Relaxed surfaces of GaHf3N2 (P63/mmc)

Miller indices refer to the conventional cell with roughly a = 3.2 Å, c = 19.3 Å. A slab's termination, or an adsorbate's site, needn't be the most stable one. Unless it was free, the lattice is the bulk crystal's, which may come from another functional.

A (0001) slab with Ga beyond the crystal's formula (Ga3Hf6N4), relaxed in r2SCAN:
13
Lattice="3.1814 0 0 -1.5907 2.7551 0 0 0 34.2799" pbc="T T F"
Ga 0 0 7.508
Hf 1.591 0.918 9.676
N 0 1.837 11.041
Hf 0 0 12.338
N 1.591 0.918 13.605
Hf 0 1.837 14.937
Ga 0 0 17.14
Hf 0 1.837 19.343
N 1.591 0.918 20.675
Hf 0 0 21.942
N 0 1.837 23.239
Hf 1.591 0.918 24.604
Ga 0 0 26.772

A (0001) slab with Hf beyond the crystal's formula (Ga2Hf7N4), relaxed in r2SCAN:
13
Lattice="3.1814 0 0 -1.5907 2.7551 0 0 0 34.2799" pbc="T T F"
Hf 0 0 7.577
N 0 1.837 8.849
Hf 1.591 0.918 10.096
Ga 0 0 12.318
Hf 1.591 0.918 14.512
N 0 1.837 15.855
Hf 0 0 17.14
N 1.591 0.918 18.425
Hf 0 1.837 19.768
Ga 0 0 21.962
Hf 0 1.837 24.184
N 1.591 0.918 25.431
Hf 0 0 26.703

A (0001) slab with Hf4N4 beyond the crystal's formula (Ga4Hf16N12), relaxed in r2SCAN:
32
Lattice="3.1814 0 0 0 5.5103 0 0 0 39.5325" pbc="T T F"
Hf 1.591 0.683 7.715
N 0 1.724 8.829
N 1.591 4.658 8.955
Hf 1.591 2.764 10.033
Hf 0 5.478 10.269
N 1.591 0.947 11.445
N 0 3.638 11.425
Hf 0 1.846 12.732
Hf 1.591 4.594 12.745
Ga 0 0.002 14.946
Ga 1.591 2.756 14.946
Hf 0 1.838 17.142
Hf 1.591 4.591 17.143
N 1.591 0.918 18.48
N 0 3.675 18.481
Hf 0 0 19.766
Hf 1.591 2.755 19.766
N 0 1.835 21.051
N 1.591 4.592 21.052
Hf 1.591 0.919 22.389
Hf 0 3.673 22.391
Ga 1.591 2.755 24.586
Ga 0 5.508 24.587
Hf 1.591 0.916 26.788
Hf 0 3.664 26.801
N 0 1.873 28.108
N 1.591 4.563 28.088
Hf 0 0.032 29.264
Hf 1.591 2.746 29.499
N 1.591 0.852 30.577
N 0 3.786 30.704
Hf 1.591 4.827 31.817
